Relaxed surfaces of GePGa (P3m1)

Miller indices refer to the conventional cell with roughly a = 3.9 Å, c = 9.6 Å. A slab's termination, or an adsorbate's site, needn't be the most stable one. Unless it was free, the lattice is the bulk crystal's, which may come from another functional.

A (11-20) slab (12 Ga, 12 Ge and 12 P atoms), relaxed in r2SCAN:
36
Lattice="6.7721 0 0 0 9.576 0 0 0 23.7146" pbc="T T F"
Ge 4.346 8.829 6.491
P 2.224 5.463 6.849
P 6.723 2.337 6.857
Ge 6.49 0.088 7.319
Ga 4.275 6.476 7.392
Ga 2.012 3.268 7.459
Ge 3.536 9.507 8.791
Ga 5.704 3.079 8.881
Ga 1.209 6.186 8.878
Ge 1.247 8.644 8.882
P 3.474 2.272 8.979
P 5.717 5.428 8.952
P 0.071 2.292 10.847
Ge 4.593 8.665 10.83
Ga 2.33 3.06 10.932
P 2.325 5.413 10.868
Ga 4.584 6.199 10.913
Ge 0.095 9.52 10.884
Ga 5.716 3.06 12.783
P 5.711 5.413 12.847
Ga 1.198 6.199 12.801
Ge 3.481 9.52 12.83
P 3.457 2.292 12.867
Ge 1.207 8.665 12.884
P 0.088 2.272 14.736
Ga 2.318 3.079 14.833
P 2.331 5.428 14.763
Ga 4.595 6.186 14.836
Ge 4.633 8.644 14.833
Ge 0.15 9.507 14.924
Ga 5.398 3.268 16.256
Ga 0.889 6.476 16.322
Ge 3.104 0.088 16.395
P 3.337 2.337 16.858
P 5.61 5.463 16.866
Ge 0.96 8.829 17.224

A (01-14) slab (12 Ga, 12 Ge and 12 P atoms), relaxed in r2SCAN with the first 12 atoms held:
36
Lattice="3.9098 0 0 0 16.5874 0 0 0 23.8106" pbc="T T F"
Ge 1.955 4.109 10.922
Ge 0 5.521 10.88
P 1.955 9.644 10.914
Ga 0 11.014 10.931
P 1.955 15.134 10.97
Ga 0 16.511 10.976
Ge 1.955 8.286 12.834
P 0 1.311 12.924
Ga 1.955 2.689 12.931
Ge 0 6.874 12.877
P 0 12.408 12.869
Ga 1.955 13.779 12.886
Ge 0 0.335 6.446
P 1.955 3.998 6.865
P 1.955 9.553 6.933
Ge 1.955 15.658 7.315
Ga 0 5.107 7.483
Ga 0 10.665 7.559
Ge 0 1.21 8.851
Ge 1.955 2.731 8.881
Ga 1.955 8.284 8.931
P 0 6.922 8.962
P 0 12.458 9.03
Ga 1.955 13.835 8.974
P 1.955 15.191 14.803
P 1.955 4.077 14.871
Ga 0 5.441 14.929
Ge 1.955 9.673 14.863
Ge 0 11.124 14.874
Ga 0 16.566 14.886
Ga 1.955 2.294 16.351
Ga 1.955 7.776 16.417
Ge 1.955 13.498 16.36
P 0 1.156 16.937
P 0 6.628 16.99
Ge 0 12.286 17.152

A (11-22) slab (12 Ga, 12 Ge and 12 P atoms), relaxed in r2SCAN with the first 14 atoms held:
36
Lattice="6.7721 0 0 0 10.3434 0 0 0 24.4689" pbc="T T F"
Ga 1.129 5.048 10.259
P 0 0.686 10.59
Ga 2.257 1.405 10.884
Ge 1.129 7.326 11.189
Ge 3.386 8.113 11.511
P 2.257 3.578 11.771
Ga 4.515 4.309 12.069
P 3.386 10.29 12.4
Ga 5.643 0.666 12.693
Ge 4.515 6.587 12.999
Ge 0 7.374 13.321
P 5.643 2.839 13.581
Ga 1.129 3.57 13.879
P 0 9.551 14.21
P 0.18 1.645 7
Ge 0.669 9.614 7.094
Ga 1.968 2.815 7.83
P 2.085 5.102 8.039
Ge 2.875 9.584 8.161
P 3.501 1.368 8.814
Ga 4.156 5.681 8.861
Ga 5.771 2.075 8.993
Ge 4.499 8.093 9.279
Ge 0.086 8.926 9.562
P 5.661 4.255 9.932
Ga 2.263 10.213 14.563
Ge 1.146 5.819 14.895
Ge 3.43 6.765 15.197
P 2.173 2.08 15.375
Ga 4.373 2.826 15.694
Ga 5.324 9.97 16.015
P 3.299 8.866 16.206
Ge 4.923 5.135 16.289
Ga 0.489 2.852 16.871
P 5.445 1.477 17.343
Ge 0.336 5.365 17.274

A (01-11) slab (10 Ga, 10 Ge and 10 P atoms), relaxed in r2SCAN with the first 6 atoms held:
30
Lattice="3.9098 0 0 -1.9549 10.157 0 0 0 27.5327" pbc="T T F"
Ge 1.955 1.066 13.358
P 0 4.461 13.355
P 1.955 7.783 13.377
Ge 0 2.244 14.139
Ga 1.955 5.57 14.16
Ga 0 8.904 14.178
P 0.002 2.469 6.753
P 1.958 5.707 6.879
Ge 0.003 9.054 7.487
Ge 0.002 0.352 7.564
Ga 1.957 3.497 7.648
Ga 0.002 6.532 7.871
P 1.956 3.359 10.116
Ge 1.953 10.073 10.092
P 0.001 6.65 10.267
Ge 1.953 1.159 10.899
Ga 0.001 4.411 10.955
Ga 1.956 7.763 10.982
Ge -0.001 2.236 16.573
P 1.954 5.552 16.564
P 0.002 8.873 16.587
Ga 0 6.641 17.337
Ga 1.957 10.045 17.26
Ge 1.954 3.367 17.463
P 1.957 10.074 19.749
P -0.002 6.576 19.779
Ge 1.954 3.597 19.933
Ga 1.957 1.196 20.043
Ga 1.953 7.797 19.951
Ge -0.002 4.525 21.137

A (01-13) slab (10 Ga, 10 Ge and 10 P atoms), relaxed in r2SCAN with the first 10 atoms held:
30
Lattice="3.9098 0 0 -1.9549 13.9602 0 0 0 25.0207" pbc="T T F"
P 0 7.031 10.883
Ga 1.955 8.394 11.083
Ge 0 12.546 11.615
Ge 1.955 13.95 11.771
P 1.955 4.067 12.382
Ga 0 5.421 12.591
P 1.955 9.495 13.206
Ga 0 10.858 13.405
Ge 0 1.049 13.938
Ge 1.955 2.454 14.093
Ge 1.959 9.075 6.884
Ge 0.005 7.807 7.512
P 0 13.041 7.579
Ga 0 0.102 8.354
P 1.956 4.479 8.391
Ga 0.001 5.67 8.903
Ge 1.954 10.015 9.212
Ge -0.001 11.503 9.385
P 0 1.656 10.096
Ga 1.955 3.03 10.205
P 0 6.513 14.696
Ga 1.955 7.875 14.944
P 0 11.951 15.523
Ga 1.955 13.295 15.77
Ge 1.955 3.566 16.343
Ge 0 4.967 16.449
Ga 0 9.964 16.73
P 1.955 8.756 17.143
Ga 1.955 1.439 17.573
P 0 0.221 17.977

A (01-12) slab (10 Ga, 10 Ge and 10 P atoms), relaxed in r2SCAN with the first 11 atoms held:
30
Lattice="3.9098 0 0 0 11.7286 0 0 0 27.3459" pbc="T T F"
P 1.955 9.021 11.617
Ga 0 10.317 12.082
P 0 5.818 12.499
Ga 1.955 7.105 12.972
Ge 1.955 2.553 13.426
Ge 0 3.898 13.857
P 0 10.976 14.381
Ga 1.955 0.544 14.847
P 1.955 7.773 15.264
Ga 0 9.06 15.736
Ge 0 4.508 16.191
P 0 2.051 6.766
Ga 1.955 2.856 7.778
Ge 0 0.1 8.09
Ge 1.955 10.426 8.151
P 0 7.073 8.658
Ga 1.955 8.194 9.365
P 1.955 3.97 9.805
Ga 0 5.313 10.161
Ge 0 0.565 10.586
Ge 1.955 1.955 11.054
Ge 1.955 5.89 16.697
P 1.955 1.248 17.119
Ga 0 2.523 17.674
Ga 1.955 10.882 18.027
P 0 9.599 18.098
Ge 1.955 6.574 19.055
Ga 1.955 4.231 19.802
Ge 0 7.916 19.889
P 0 2.918 19.99

A (11-21) slab (12 Ga, 12 Ge and 12 P atoms), relaxed in r2SCAN with the first 14 atoms held:
36
Lattice="6.7721 0 0 3.386 9.7735 0 0 0 25.2624" pbc="T T F"
Ge 7.901 8.144 10.631
Ge 3.386 8.977 10.801
P 6.772 1.508 11.271
Ga 2.257 2.269 11.427
P 2.257 4.569 11.896
Ga 4.515 5.343 12.054
Ge 4.515 7.753 12.546
Ge 6.772 8.586 12.716
P 3.386 1.117 13.187
Ga 5.643 1.878 13.342
P 5.643 4.178 13.812
Ga 7.901 4.952 13.969
Ge 7.901 7.362 14.462
Ge 3.386 8.195 14.632
Ge 9.463 9.737 7.326
P 6.57 2.271 7.397
P 2.101 5.379 7.936
Ga 1.868 3.085 8.112
Ge 4.536 8.563 8.577
Ga 4.178 6.119 8.655
Ge 6.983 9.374 8.713
P 3.38 1.846 9.388
Ga 5.612 2.653 9.502
P 5.665 4.942 10.011
Ga 7.931 5.738 10.115
P 6.809 0.726 15.076
Ga 2.308 1.425 15.291
P 2.353 3.736 15.611
Ga 4.567 4.591 15.91
Ge 4.366 6.981 16.522
Ge 6.81 7.944 16.678
Ga 5.394 1.484 16.795
P 3.327 0.469 17.178
Ga 7.745 4.563 17.294
P 5.676 3.559 17.766
Ge 8.724 6.809 17.888
